Relaxed structures from a DFT study of P substituting for Ni at the coincidence interface of NiAl(110) with O-terminated α-quartz SiO2(0001)

They can include metastable forms and reference structures, such as a clean host or a free molecule. Learned potentials proposed many of the starting structures, and made any amorphous part.

A periodic cell (Al92Ni91O96PSi40), relaxed in r2SCAN with the first 54 atoms held:
320
Lattice="8.5906 0 0 0 20.2483 0 -0.2055 -1.1179 22.9978" pbc="T T T"
Al 0.323 1.729 0.011
Al 5.979 9.548 0.025
Al 0.394 13.598 -0.001
Ni 4.376 11.595 0.145
Ni 4.623 15.631 0.084
Ni 7.573 15.771 0.084
Al 6.074 5.73 0.183
Ni 1.766 19.882 0.2
Ni 4.412 19.917 0.238
Ni 7.407 20.069 0.189
Ni 7.306 3.6 0.286
Ni 2.131 4.267 0.263
Ni 1.568 7.398 0.301
Ni 7.726 11.599 0.334
Ni 4.506 3.777 0.377
Ni 7.671 7.635 0.387
Ni 3.167 9.546 0.438
Ni 1.755 11.624 0.533
O 2.204 10.683 20.132
Si 1.721 12.199 20.113
Si 6.151 -0.818 20.418
Si 1.805 7.101 20.401
Si 5.924 9.851 20.381
Si 6.051 14.707 20.443
Si 1.688 17.089 20.406
Si 5.831 4.633 20.533
Si 1.35 2.234 20.606
O 5.475 0.411 21.19
O 1.165 8.38 21.202
O 6.087 8.532 21.294
O 2.344 15.921 21.348
O 1.01 3.581 21.419
O 5.422 11.062 21.354
O 6.557 13.489 21.383
O 5.229 15.69 21.448
O 6.41 18.176 21.432
O 2.326 6.003 21.451
Al 2.36 9.73 21.535
O 0.728 17.831 21.503
O 6.87 3.853 21.569
O 1.46 12.817 21.64
O 1.416 0.973 21.668
O 4.889 5.296 21.715
Al -0.101 4.444 22.546
Al 3.287 5 22.596
Al 5.874 12.322 22.563
Al 5.809 16.915 22.613
Al 5.644 0.659 22.918
Al 0.334 8.46 22.94
Al 3.006 16.685 22.894
Al 0.069 16.781 22.876
Al 2.833 0.674 22.972
Al 2.891 12.56 22.989
Ni 1.487 14.754 22.977
Ni 4.695 13.732 1.826
Ni 4.658 17.79 1.833
Ni 7.37 17.81 1.767
Ni 7.425 13.735 1.918
Al 3.17 15.745 1.94
Ni 1.734 17.773 1.905
Ni 7.423 1.648 2.014
Al 0.36 3.654 2.041
Al 0.328 15.734 1.967
Al 6.055 15.757 1.973
Al 0.265 19.82 2.043
Ni 1.715 1.56 2.062
Ni 4.565 1.608 2.078
Ni 7.551 5.65 2.067
Ni 4.5 5.668 2.068
Al 6.009 7.647 2.084
Al 3.202 7.732 2.051
Ni 7.479 9.662 2.057
Al 6.044 11.708 2.065
Ni 1.755 13.705 2.097
Al 3.121 19.816 2.121
Al 5.998 19.862 2.057
Al 6.002 3.656 2.209
Ni 1.768 5.7 2.181
Ni 4.722 9.704 2.191
Al 3.269 11.684 2.249
Al 3.112 3.591 2.254
Al 0.37 7.695 2.265
Ni 1.692 9.713 2.312
Al 0.284 11.714 2.317
Al 0.261 17.762 3.909
Al 3.178 17.767 3.935
Al 6.028 13.741 4.042
Ni 7.453 15.742 3.989
Ni 1.744 15.751 3.966
Ni 4.614 15.766 3.974
Al 6.03 17.782 3.953
Al 0.273 1.589 4.095
Al 3.126 1.577 4.135
Al 6.035 1.592 4.113
Ni 7.494 3.614 4.133
Al 0.316 5.639 4.137
Al 6.033 5.628 4.111
Ni 4.61 7.645 4.081
Ni 7.441 7.643 4.104
Al 0.294 13.742 4.111
Al 3.215 13.74 4.077
Ni 1.677 19.802 4.069
Ni 4.595 19.802 4.061
Ni 7.447 19.802 4.056
Ni 1.68 3.613 4.196
Ni 4.583 3.602 4.18
Al 3.166 5.638 4.161
Ni 1.801 7.682 4.162
Al 0.285 9.695 4.213
Al 3.216 9.69 4.198
Al 6.067 9.682 4.162
Ni 1.775 11.705 4.234
Ni 4.662 11.708 4.216
Ni 7.42 11.738 4.214
Ni 1.706 17.773 5.89
Al 0.342 15.732 6.045
Al 3.132 15.745 6.036
Al 6.028 15.747 6.029
Ni 7.486 17.747 5.959
Ni 4.557 17.778 5.977
Ni 4.592 1.605 6.117
Ni 7.503 5.626 6.134
Ni 1.722 5.686 6.144
Al 6.035 7.638 6.13
Ni 1.767 13.707 6.147
Al 0.262 19.794 6.093
Al 3.132 19.803 6.068
Al 6.021 19.807 6.076
Ni 1.65 1.547 6.18
Ni 7.479 1.582 6.192
Al 3.104 3.604 6.196
Al 6.067 3.6 6.188
Ni 4.6 5.603 6.15
Al 0.31 7.675 6.151
Al 3.203 7.663 6.155
Ni 1.747 9.707 6.218
Ni 4.637 9.676 6.221
Ni 7.466 9.68 6.178
Al 0.296 11.717 6.237
Al 3.206 11.71 6.216
Al 6.051 11.729 6.239
Ni 4.608 13.738 6.153
Ni 7.456 13.736 6.171
Al 0.322 3.61 6.258
Al 6.022 17.771 7.907
Ni 4.5 15.785 8.015
Ni 7.55 15.755 8.021
Al 0.314 17.754 7.96
Al 3.079 17.784 7.964
Al 3.126 1.535 8.061
Al 5.972 1.537 8.118
Al 3.157 5.636 8.149
Al 6.097 5.613 8.095
Ni 1.785 7.68 8.125
Ni 7.452 7.663 8.122
Al 0.363 13.736 8.146
Ni 1.672 19.761 8.097
Ni 4.527 19.778 8.078
Ni 7.456 19.824 8.147
Ni 4.531 3.607 8.159
Al 0.297 5.661 8.201
Ni 4.617 7.656 8.159
Al 0.292 9.694 8.201
Al 3.191 9.679 8.192
Al 6.077 9.695 8.165
Al 3.212 13.73 8.198
Al 5.958 13.815 8.234
Al 0.317 1.558 8.334
Ni 7.573 3.569 8.319
Ni 1.796 11.73 8.256
Ni 4.631 11.703 8.261
Ni 7.405 11.773 8.341
Ni 1.772 15.721 8.315
Ni 1.759 3.577 8.447
Ni 4.607 17.716 9.741
Ni 7.373 17.787 9.778
Ni 7.501 13.811 9.939
Ni 6.055 15.78 9.874
Ni 1.647 17.868 9.944
Ni 4.482 1.649 10.018
Ni 1.738 5.737 10.019
Ni 4.715 5.777 9.97
Ni 4.683 9.68 10.018
Ni 7.179 1.599 10.072
Al 5.973 3.651 10.084
Ni 7.411 5.661 10.127
Ni 0.317 7.688 10.06
Ni 1.726 9.739 10.055
Ni 7.447 9.663 10.09
Ni 1.782 13.668 10.103
Al 6.113 7.722 10.232
Ni 5.883 19.739 10.211
P 2.185 1.802 10.333
Al 3.259 11.647 10.345
Al 0.308 11.773 10.329
Al 3.29 15.817 10.344
Al 0.23 15.878 10.318
Al -0.045 -0.452 10.369
Al 3.155 7.719 10.418
Al 3.358 19.644 10.467
Al 0.341 3.663 10.583
Al 3.298 3.963 10.586
Al 6.046 11.77 10.569
O 4.573 12.374 11.624
O 7.643 11.322 11.705
O 3.159 14.564 11.661
Al 5.975 17.489 11.681
O 0.218 15.389 12.033
Al 5.601 0.947 12.086
Al 0.96 8.049 12.206
Al 1.365 18.416 12.166
O 0.305 -0.371 12.288
O 0.634 4.16 12.305
Al 5.298 5.445 12.308
O 7.098 5.617 12.317
O 2.789 7.976 12.298
O 3.633 4.264 12.364
O 2.937 19.258 12.496
Si 3.956 13.538 12.654
O 4.592 17.202 12.732
O 7.111 1.513 12.769
O 7.217 17.399 12.901
O 4.427 1.777 13.066
O 0.479 9.441 13.099
Si 8.376 5.189 13.185
O 5.023 6.891 13.19
Si 8.167 10.748 13.182
Si 8.216 16.22 13.244
Si 8.298 0.684 13.416
Si 4.029 18.493 13.444
Si 4.039 3.218 13.546
O 5.148 14.301 13.471
Si 3.846 7.865 13.551
O 0.665 6.606 13.687
O 2.98 12.738 13.71
O 0.985 17.299 13.684
O 5.25 19.564 13.739
O 0.426 11.981 13.818
O 0.852 1.685 13.949
O 5.35 4.179 13.971
O 4.431 9.309 13.992
O 6.83 10.428 14.008
O 7.578 15.215 14.353
O 7.84 4.603 14.616
O 7.697 -0.189 14.666
Si 1.778 12.201 14.688
O 2.982 3.081 14.754
O 3.007 7.22 14.777
Si 6.1 14.623 14.762
O 3.268 18.036 14.802
Si 5.721 9.689 14.895
Si 6.183 -0.56 15.098
Si 1.817 17.425 15.138
Si 1.769 2.1 15.207
Si 6.365 4.418 15.25
Si 1.477 6.956 15.159
O 2.043 10.791 15.467
O 6.3 8.348 15.605
O 6.26 13.225 15.551
O 1.763 15.933 15.664
O 2.238 0.694 15.847
O 0.947 8.325 15.838
O 1.526 13.325 15.823
O 5.446 15.723 15.764
O 6.124 18.291 15.865
O 5.504 0.612 15.964
O 5.878 5.736 16.026
O 5.29 10.755 16.015
O 1.432 5.669 16.114
O 1.142 18.481 16.136
O 6.27 3.125 16.178
O 1 2.989 16.321
Si 1.544 9.683 16.554
Si 6.067 7.195 16.709
Si 5.732 12.165 16.654
Si 1.581 14.682 16.675
Si 5.749 16.983 16.739
Si 1.704 -0.426 16.881
Si 5.688 1.847 16.977
Si 1.249 4.386 17.095
O 2.825 9.274 17.445
O 4.392 12.687 17.376
O 0.353 10.276 17.478
O 0.198 14.821 17.503
O 4.252 2.222 17.62
O 7.391 7.098 17.642
O 4.758 7.508 17.59
O 2.869 14.762 17.643
O 4.391 17.232 17.593
O 0.45 0.147 17.693
O 6.922 11.962 17.707
O 7.042 16.748 17.683
O 2.972 -0.792 17.791
O -0.117 4.659 17.929
O 2.578 4.241 18.04
O 6.734 1.433 18.109
Si 3.86 8.551 18.444
Si 3.835 13.751 18.444
Si 8.048 11.148 18.514
Si 8.139 15.908 18.517
Si 3.87 18.394 18.604
Si 3.6 3.179 18.747
Si 7.95 5.999 18.685
Si 8.032 0.767 18.777
O 0.802 16.758 19.089
O 4.815 9.605 19.202
O 0.371 12.286 19.235
O 5.102 14.428 19.163
O 5.215 19.063 19.154
O 0.649 6.562 19.438
O 4.847 3.879 19.512
O 0.174 1.969 19.553
O 3.047 7.688 19.552
O 7.329 10.215 19.623
O 2.926 13.099 19.58
O 6.738 5.648 19.69
O 7.596 -0.401 19.792
O 2.764 2.318 19.825
O 7.418 15.306 19.82
O 2.97 17.899 19.842

A periodic cell (Al92Ni91O96PSi40), relaxed in r2SCAN with the first 54 atoms held:
320
Lattice="8.5906 0 0 0 20.2483 0 -0.2055 -1.1179 22.9978" pbc="T T T"
Al 0.323 1.729 0.011
Al 5.979 9.548 0.025
Al 0.394 13.598 -0.001
Ni 4.376 11.595 0.145
Ni 4.623 15.631 0.084
Ni 7.573 15.771 0.084
Al 6.074 5.73 0.183
Ni 1.766 19.882 0.2
Ni 4.412 19.917 0.238
Ni 7.407 20.069 0.189
Ni 7.306 3.6 0.286
Ni 2.131 4.267 0.263
Ni 1.568 7.398 0.301
Ni 7.726 11.599 0.334
Ni 4.506 3.777 0.377
Ni 7.671 7.635 0.387
Ni 3.167 9.546 0.438
Ni 1.755 11.624 0.533
O 2.204 10.683 20.132
Si 1.721 12.199 20.113
Si 6.151 -0.818 20.418
Si 1.805 7.101 20.401
Si 5.924 9.851 20.381
Si 6.051 14.707 20.443
Si 1.688 17.089 20.406
Si 5.831 4.633 20.533
Si 1.35 2.234 20.606
O 5.475 0.411 21.19
O 1.165 8.38 21.202
O 6.087 8.532 21.294
O 2.344 15.921 21.348
O 1.01 3.581 21.419
O 5.422 11.062 21.354
O 6.557 13.489 21.383
O 5.229 15.69 21.448
O 6.41 18.176 21.432
O 2.326 6.003 21.451
Al 2.36 9.73 21.535
O 0.728 17.831 21.503
O 6.87 3.853 21.569
O 1.46 12.817 21.64
O 1.416 0.973 21.668
O 4.889 5.296 21.715
Al -0.101 4.444 22.546
Al 3.287 5 22.596
Al 5.874 12.322 22.563
Al 5.809 16.915 22.613
Al 5.644 0.659 22.918
Al 0.334 8.46 22.94
Al 3.006 16.685 22.894
Al 0.069 16.781 22.876
Al 2.833 0.674 22.972
Al 2.891 12.56 22.989
Ni 1.487 14.754 22.977
Ni 4.695 13.735 1.827
Ni 4.66 17.794 1.837
Ni 7.373 17.82 1.772
Ni 7.424 13.739 1.919
Al 3.173 15.751 1.94
Ni 1.734 17.773 1.903
Ni 7.423 1.655 2.012
Al 0.364 3.654 2.036
Ni 7.487 9.665 2.039
Al 0.323 15.74 1.97
Al 6.057 15.764 1.978
Al 0.267 19.826 2.046
Ni 1.721 1.556 2.061
Ni 4.563 1.613 2.075
Ni 4.497 5.673 2.065
Ni 7.564 5.652 2.057
Al 6.018 7.65 2.085
Al 3.202 7.737 2.057
Al 6.048 11.713 2.061
Ni 1.757 13.715 2.092
Al 3.123 19.816 2.123
Al 6 19.869 2.062
Al 6.004 3.662 2.203
Ni 1.77 5.704 2.18
Ni 4.725 9.709 2.18
Al 3.268 11.691 2.245
Al 3.112 3.595 2.252
Al 0.372 7.701 2.268
Ni 1.695 9.724 2.309
Al 0.285 11.724 2.315
Al 0.267 17.773 3.918
Al 3.181 17.778 3.942
Al 6.029 13.758 4.043
Ni 1.751 15.755 3.951
Ni 4.615 15.778 3.977
Ni 7.451 15.759 4.005
Al 6.031 17.794 3.963
Al 0.28 1.597 4.09
Al 3.134 1.588 4.138
Al 6.031 1.597 4.109
Ni 7.497 3.629 4.131
Al 0.325 5.65 4.138
Al 6.043 5.639 4.09
Ni 7.455 7.647 4.127
Ni 4.626 7.656 4.071
Al 6.081 9.693 4.131
Al 0.298 13.759 4.107
Al 3.216 13.751 4.079
Ni 1.683 19.814 4.074
Ni 4.594 19.811 4.067
Ni 7.453 19.811 4.065
Ni 1.68 3.626 4.187
Ni 4.587 3.615 4.163
Al 3.163 5.653 4.17
Ni 1.791 7.69 4.174
Al 0.29 9.706 4.201
Al 3.219 9.699 4.195
Ni 1.779 11.717 4.23
Ni 4.666 11.72 4.197
Ni 7.424 11.745 4.219
Ni 1.716 17.802 5.886
Al 0.353 15.758 6.039
Al 3.132 15.767 6.033
Al 6.021 15.774 6.046
Ni 4.561 17.809 6.004
Ni 7.482 17.768 5.979
Ni 4.598 1.611 6.14
Ni 4.664 5.629 6.121
Ni 7.492 5.608 6.123
Al 3.265 7.676 6.122
Ni 7.468 9.763 6.147
Al 0.288 19.815 6.112
Al 3.126 19.832 6.081
Al 6.025 19.816 6.082
Ni 1.669 1.596 6.181
Ni 7.476 1.572 6.172
Al 0.301 3.627 6.229
Al 3.121 3.633 6.161
Al 6.061 3.58 6.171
Ni 1.685 5.705 6.194
Al 0.278 7.698 6.186
Al 6.098 7.662 6.162
Ni 1.716 9.71 6.211
Ni 4.701 9.689 6.17
Al 0.299 11.744 6.224
Al 3.213 11.72 6.197
Al 6.044 11.781 6.226
Ni 1.768 13.716 6.155
Ni 4.605 13.763 6.159
Ni 7.455 13.776 6.16
Ni 1.896 7.715 8.026
Ni 4.476 15.81 8.033
Ni 7.579 15.779 8.021
Al 0.343 17.788 7.955
Al 3.069 17.812 7.962
Al 6.024 17.775 7.963
Al 3.128 1.586 8.1
Ni 4.504 3.588 8.147
Al 6.036 5.527 8.077
Al 3.192 5.658 8.095
Al 3.247 9.706 8.104
Al 6.049 9.786 8.145
Al 0.35 13.745 8.138
Ni 4.538 19.802 8.06
Ni 7.457 19.809 8.134
Ni 1.704 -0.399 8.229
Al 6.033 1.548 8.162
Al 0.268 1.601 8.244
Ni 4.737 7.663 8.204
Al 0.218 9.661 8.222
Ni 1.773 11.735 8.219
Al 3.201 13.743 8.201
Al 5.958 13.849 8.239
Ni 1.716 3.652 8.293
Ni 7.573 3.67 8.326
Al 0.247 5.772 8.264
Ni 4.622 11.743 8.267
Ni 7.411 11.771 8.329
Ni 1.766 15.725 8.283
P 6.925 7.615 9.146
Ni 6.069 15.846 9.847
Ni 4.545 17.766 9.763
Ni 7.458 17.847 9.795
Ni 0.367 7.705 9.882
Ni 1.788 9.798 9.939
Ni 7.499 13.799 9.935
Ni 4.528 1.592 10.002
Ni 1.848 5.652 9.964
Ni 4.608 5.734 9.999
Ni 4.598 9.674 10.039
Ni 1.659 17.821 9.956
Ni 1.827 1.591 10.058
Ni 7.361 1.665 10.149
Al 5.93 3.61 10.081
Ni 1.748 13.673 10.093
Ni 7.145 5.753 10.246
Ni 5.906 19.745 10.174
Al 0.114 -0.372 10.341
Al 3.004 7.727 10.312
Ni 7.149 9.435 10.261
Al 0.289 11.714 10.311
Al 3.23 11.663 10.338
Al 0.217 15.873 10.313
Al 3.283 -0.499 10.444
Al 3.263 15.833 10.351
Al 0.358 3.631 10.539
Al 3.225 3.674 10.498
Al 5.99 11.752 10.556
Al 5.537 7.77 11.161
O 4.521 12.374 11.626
O 7.568 11.354 11.686
O 3.118 14.571 11.656
Al 5.992 17.527 11.659
Al 1.029 8.7 11.876
O 0.159 15.345 12.018
Al 5.504 0.943 12.082
O 0.556 4.206 12.227
Al 1.336 18.369 12.179
O 0.302 -0.412 12.314
O 3.579 4.152 12.294
Al 5.209 5.312 12.325
O 6.999 5.632 12.417
O 2.612 8.04 12.365
O 2.89 19.206 12.542
O 7.1 1.459 12.61
Si 3.887 13.53 12.653
O 4.598 17.175 12.684
O 4.964 7.067 12.847
O 7.214 17.394 12.896
O 4.479 1.768 13.223
Si 8.322 5.148 13.222
O 0.298 9.517 13.177
Si 8.003 10.838 13.212
Si 8.178 16.185 13.235
Si 8.252 0.668 13.376
Si 4.003 18.43 13.436
Si 3.704 7.854 13.538
O 5.069 14.273 13.5
Si 3.948 3.199 13.563
O 2.866 12.729 13.671
O 0.968 17.231 13.68
O 5.207 19.519 13.74
O 0.587 6.409 13.865
O 0.28 12.039 13.883
O 0.756 1.706 13.951
O 5.189 4.283 13.991
O 6.621 10.495 13.956
O 4.3 9.235 14.122
O 7.52 15.183 14.336
O 7.62 -0.152 14.643
O 7.748 4.382 14.566
O 2.863 3.1 14.74
O 3.061 6.934 14.69
Si 1.691 12.199 14.687
Si 6.051 14.588 14.768
O 3.278 17.922 14.799
Si 5.637 9.679 14.928
Si 6.136 -0.596 15.095
Si 1.802 17.375 15.13
Si 1.68 2.09 15.212
Si 6.293 4.384 15.238
Si 1.502 6.816 15.159
O 1.984 10.775 15.423
O 6.22 13.183 15.543
O 6.317 8.352 15.575
O 1.714 15.898 15.686
O 2.196 0.681 15.811
O 1.093 8.256 15.792
O 5.424 15.68 15.793
O 6.132 18.241 15.84
O 1.508 13.295 15.858
O 5.447 0.532 16.011
O 5.922 5.752 15.991
O 6.085 3.096 16.146
O 5.245 10.718 16.08
O 1.133 18.467 16.093
O 1.469 5.628 16.241
O 0.948 2.944 16.377
Si 1.562 9.645 16.525
Si 6.092 7.203 16.696
Si 5.72 12.139 16.675
Si 1.563 14.654 16.704
Si 5.745 16.956 16.742
Si 1.693 -0.448 16.852
Si 5.635 1.793 16.987
Si 1.227 4.331 17.167
O 2.855 9.308 17.431
O 4.398 12.67 17.415
O 0.351 10.201 17.459
O 0.188 14.788 17.541
O 7.407 7.094 17.637
O 4.773 7.52 17.565
O 2.865 14.749 17.648
O 4.398 17.221 17.605
O 0.443 0.108 17.681
O 4.219 2.13 17.686
O 6.949 11.93 17.678
O 7.044 16.731 17.682
O 2.968 -0.814 17.755
O -0.149 4.625 17.982
O 6.762 1.454 18.067
O 2.552 4.161 18.109
Si 3.865 8.553 18.432
Si 8.067 11.108 18.492
Si 3.835 13.751 18.459
Si 8.137 15.902 18.529
Si 3.868 18.394 18.598
Si 7.942 5.995 18.698
Si 8.039 0.765 18.755
Si 3.606 3.127 18.795
O 0.803 16.757 19.087
O 4.816 9.597 19.206
O 0.39 12.257 19.203
O 5.106 14.437 19.16
O 5.208 19.072 19.153
O 0.208 1.962 19.519
O 4.867 3.858 19.509
O 0.641 6.555 19.451
O 3.035 7.681 19.524
O 7.33 10.205 19.617
O 2.928 13.11 19.602
O 6.716 5.673 19.697
O 7.588 -0.385 19.785
O 7.42 15.316 19.839
O 2.964 17.907 19.837
O 2.801 2.286 19.904

A periodic cell (Al92Ni91O96PSi40), relaxed in r2SCAN with the first 54 atoms held:
320
Lattice="8.5906 0 0 0 20.2483 0 -0.2055 -1.1179 22.9978" pbc="T T T"
Al 0.323 1.729 0.011
Al 5.979 9.548 0.025
Al 0.394 13.598 -0.001
Ni 4.376 11.595 0.145
Ni 4.623 15.631 0.084
Ni 7.573 15.771 0.084
Al 6.074 5.73 0.183
Ni 1.766 19.882 0.2
Ni 4.412 19.917 0.238
Ni 7.407 20.069 0.189
Ni 7.306 3.6 0.286
Ni 2.131 4.267 0.263
Ni 1.568 7.398 0.301
Ni 7.726 11.599 0.334
Ni 4.506 3.777 0.377
Ni 7.671 7.635 0.387
Ni 3.167 9.546 0.438
Ni 1.755 11.624 0.533
O 2.204 10.683 20.132
Si 1.721 12.199 20.113
Si 6.151 -0.818 20.418
Si 1.805 7.101 20.401
Si 5.924 9.851 20.381
Si 6.051 14.707 20.443
Si 1.688 17.089 20.406
Si 5.831 4.633 20.533
Si 1.35 2.234 20.606
O 5.475 0.411 21.19
O 1.165 8.38 21.202
O 6.087 8.532 21.294
O 2.344 15.921 21.348
O 1.01 3.581 21.419
O 5.422 11.062 21.354
O 6.557 13.489 21.383
O 5.229 15.69 21.448
O 6.41 18.176 21.432
O 2.326 6.003 21.451
Al 2.36 9.73 21.535
O 0.728 17.831 21.503
O 6.87 3.853 21.569
O 1.46 12.817 21.64
O 1.416 0.973 21.668
O 4.889 5.296 21.715
Al -0.101 4.444 22.546
Al 3.287 5 22.596
Al 5.874 12.322 22.563
Al 5.809 16.915 22.613
Al 5.644 0.659 22.918
Al 0.334 8.46 22.94
Al 3.006 16.685 22.894
Al 0.069 16.781 22.876
Al 2.833 0.674 22.972
Al 2.891 12.56 22.989
Ni 1.487 14.754 22.977
Ni 4.695 13.74 1.83
Ni 4.656 17.796 1.839
Ni 7.375 17.819 1.776
Ni 7.423 13.744 1.922
Al 3.172 15.752 1.946
Ni 1.733 17.775 1.907
Ni 7.421 1.657 1.997
Al 0.362 3.665 2.026
Al 0.325 15.744 1.975
Al 6.055 15.768 1.986
Al 0.268 19.828 2.04
Ni 1.721 1.566 2.053
Ni 4.563 1.616 2.061
Ni 4.495 5.68 2.068
Ni 7.554 5.663 2.067
Al 3.196 7.743 2.058
Al 6.005 7.659 2.083
Ni 7.477 9.672 2.058
Al 6.044 11.72 2.065
Ni 1.754 13.716 2.098
Al 3.121 19.819 2.116
Al 6.001 19.869 2.054
Al 3.114 3.604 2.245
Al 6 3.673 2.197
Ni 1.763 5.71 2.18
Ni 4.717 9.72 2.191
Al 0.37 7.713 2.265
Ni 1.69 9.733 2.314
Al 0.282 11.731 2.318
Al 3.264 11.702 2.251
Al 0.274 17.783 3.934
Al 3.172 17.786 3.949
Al 6.027 13.767 4.047
Ni 1.747 15.764 3.972
Ni 4.604 15.788 3.995
Ni 7.461 15.771 4.013
Al 6.035 17.803 3.962
Ni 4.591 19.821 4.044
Ni 7.46 19.824 4.049
Al 0.28 1.611 4.066
Al 3.137 1.6 4.117
Al 6.031 1.616 4.084
Ni 7.495 3.639 4.099
Al 0.314 5.666 4.141
Al 6.031 5.655 4.106
Ni 4.605 7.668 4.083
Ni 7.438 7.665 4.107
Al 0.294 13.769 4.119
Al 3.205 13.764 4.088
Ni 1.684 19.826 4.066
Ni 1.679 3.636 4.166
Ni 4.586 3.634 4.157
Al 3.159 5.666 4.162
Ni 1.794 7.703 4.169
Al 0.281 9.719 4.216
Al 3.209 9.715 4.202
Al 6.061 9.704 4.161
Ni 1.765 11.732 4.242
Ni 4.658 11.727 4.208
Ni 7.418 11.759 4.212
Ni 1.722 17.818 5.926
Al 6.014 15.798 6.034
Ni 4.552 17.835 5.989
Ni 7.495 17.783 5.993
Al 6.036 19.852 6.032
Ni 1.672 1.614 6.141
Ni 7.483 1.621 6.13
Ni 4.601 1.656 6.1
Ni 7.488 5.678 6.141
Al 6.025 7.681 6.132
Ni 4.599 13.781 6.136
Al 0.345 15.778 6.083
Al 3.145 15.788 6.08
Al 0.285 19.83 6.093
Al 3.131 19.853 6.067
Al 3.115 3.648 6.153
Al 6.065 3.644 6.156
Al 0.303 3.662 6.195
Ni 4.602 5.641 6.153
Ni 1.711 5.703 6.174
Al 0.304 7.711 6.158
Al 3.192 7.698 6.157
Ni 1.736 9.747 6.22
Ni 4.627 9.716 6.223
Ni 7.456 9.719 6.175
Al 3.196 11.75 6.221
Al 6.045 11.761 6.232
Ni 1.75 13.75 6.171
Ni 7.458 13.792 6.17
Al 0.284 11.761 6.253
Al 5.993 17.869 7.906
Ni 4.593 -0.39 8.005
Al 0.342 17.81 8.008
Al 3.115 17.838 7.997
Al 3.134 1.616 8.066
Al 6.046 1.593 8.092
Ni 4.535 3.644 8.118
Al 3.151 5.677 8.142
Al 6.08 5.665 8.105
Ni 1.778 7.723 8.13
Ni 7.434 7.716 8.127
Ni 4.561 15.805 8.146
Ni 7.471 15.833 8.081
Ni 7.45 19.837 8.104
Ni 1.693 -0.389 8.171
Al 0.287 1.613 8.19
Ni 7.55 3.654 8.237
Al 0.279 5.726 8.224
Ni 4.598 7.693 8.16
Al 0.278 9.737 8.202
Al 3.175 9.719 8.198
Al 6.064 9.735 8.174
Al 0.317 13.794 8.201
Al 3.211 13.759 8.199
Al 5.96 13.789 8.157
Ni 1.718 3.664 8.289
Ni 4.617 11.728 8.274
Ni 1.777 11.774 8.268
Ni 1.805 15.751 8.302
Ni 7.384 11.821 8.376
Ni 4.631 17.693 9.826
Ni 7.331 17.779 9.792
Ni 4.574 1.653 9.922
P 6.079 15.83 9.898
Ni 1.805 1.622 10.026
Al 5.976 3.646 10.047
Ni 1.765 5.682 10.026
Ni 4.661 5.734 9.959
Ni 4.667 9.682 10.029
Ni 7.339 13.919 9.985
Ni 1.712 17.896 10.002
Al 3.311 -0.436 10.141
Ni 7.39 1.684 10.06
Ni 7.394 5.632 10.142
Ni 0.313 7.664 10.057
Ni 7.44 9.644 10.096
Ni 1.703 9.74 10.059
Ni 1.785 13.699 10.102
Ni 5.931 -0.448 10.171
Al 6.079 7.699 10.227
Al 0.065 -0.396 10.341
Al 0.286 11.803 10.321
Al 0.315 15.938 10.265
Al 3.129 7.707 10.415
Al 3.231 11.649 10.354
Al 3.153 15.888 10.429
Al 3.243 3.702 10.475
Al 0.385 3.616 10.603
Al 6.015 11.779 10.581
O 4.527 12.387 11.633
O 7.628 11.338 11.695
O 3.118 14.594 11.693
Al 6.053 18.022 11.817
O 0.051 15.374 11.92
Al 5.601 1.062 11.971
Al 0.927 8.028 12.211
Al 1.364 18.431 12.243
O 0.23 -0.412 12.289
O 3.641 4.128 12.252
O 0.643 4.185 12.312
Al 5.262 5.382 12.281
O 7.068 5.59 12.298
O 2.755 7.959 12.293
O 4.538 17.319 12.429
O 7.11 1.529 12.721
Si 3.907 13.542 12.668
O 7.184 17.41 12.965
O 2.713 19.187 13.028
O 4.457 1.695 13.116
O 0.454 9.436 13.081
Si 8.344 5.182 13.182
O 4.974 6.835 13.154
Si 8.135 10.735 13.17
Si 8.154 16.18 13.203
Si 8.253 0.664 13.408
Si 4.018 3.153 13.504
Si 3.816 7.822 13.54
O 5.077 14.305 13.502
Si 3.947 18.317 13.535
O 0.621 6.605 13.693
O 2.922 12.732 13.707
O 0.964 17.135 13.655
O 0.382 11.959 13.836
O 5.216 19.318 13.844
O 5.3 4.165 13.934
O 0.817 1.642 13.959
O 4.41 9.259 13.991
O 6.79 10.393 13.973
O 7.542 15.137 14.286
O 7.793 4.592 14.603
O 7.626 -0.19 14.656
O 2.94 3.078 14.696
Si 1.744 12.165 14.695
O 2.979 7.176 14.766
Si 6.079 14.579 14.762
O 3.387 17.479 14.821
Si 5.705 9.642 14.883
Si 6.151 -0.629 15.149
Si 1.809 17.274 15.107
Si 1.749 2.089 15.189
Si 6.314 4.391 15.222
Si 1.45 6.933 15.161
O 2.036 10.748 15.446
O 6.233 13.168 15.528
O 6.296 8.298 15.579
O 0.936 8.304 15.843
O 5.49 15.683 15.791
O 1.499 15.881 15.782
O 2.277 0.735 15.879
O 1.493 13.255 15.859
O 1.243 18.517 15.944
O 5.445 0.562 15.968
O 5.83 5.697 16.021
O 5.29 10.699 16.019
O 6.183 18.273 16.006
O 6.22 3.082 16.128
O 1.399 5.65 16.12
O 0.974 2.981 16.299
Si 1.547 9.656 16.553
Si 5.732 12.114 16.649
Si 6.058 7.156 16.696
Si 1.536 14.592 16.74
Si 1.754 -0.461 16.823
Si 5.792 16.92 16.792
Si 5.689 1.802 16.959
Si 1.242 4.359 17.095
O 2.834 9.252 17.435
O 4.405 12.63 17.399
O 0.371 10.255 17.489
O 7.392 7.048 17.613
O 4.769 7.496 17.596
O 2.901 14.721 17.592
O 0.502 0.035 17.698
O 4.283 2.179 17.664
O 6.939 11.929 17.684
O 0.216 14.646 17.67
O 7.111 16.646 17.681
O 4.457 17.134 17.688
O 3.023 19.355 17.702
O 6.808 1.394 18.026
O 2.589 4.203 18.013
O -0.105 4.626 17.962
Si 3.867 8.541 18.444
Si 3.852 13.727 18.435
Si 8.056 11.128 18.514
Si 8.174 15.836 18.566
Si 3.894 18.35 18.608
Si 8.076 0.72 18.742
Si 7.956 5.98 18.686
Si 3.612 3.163 18.751
O 0.833 16.723 19.083
O 4.814 9.602 19.203
O 0.363 12.265 19.25
O 5.122 14.408 19.152
O 5.212 19.069 19.157
O 0.651 6.57 19.429
O 0.214 1.932 19.517
O 4.852 3.89 19.505
O 3.051 7.685 19.556
O 7.329 10.201 19.622
O 2.917 13.11 19.572
O 6.746 5.651 19.7
O 7.596 -0.405 19.787
O 2.961 17.92 19.849
O 2.778 2.329 19.852
O 7.429 15.335 19.892
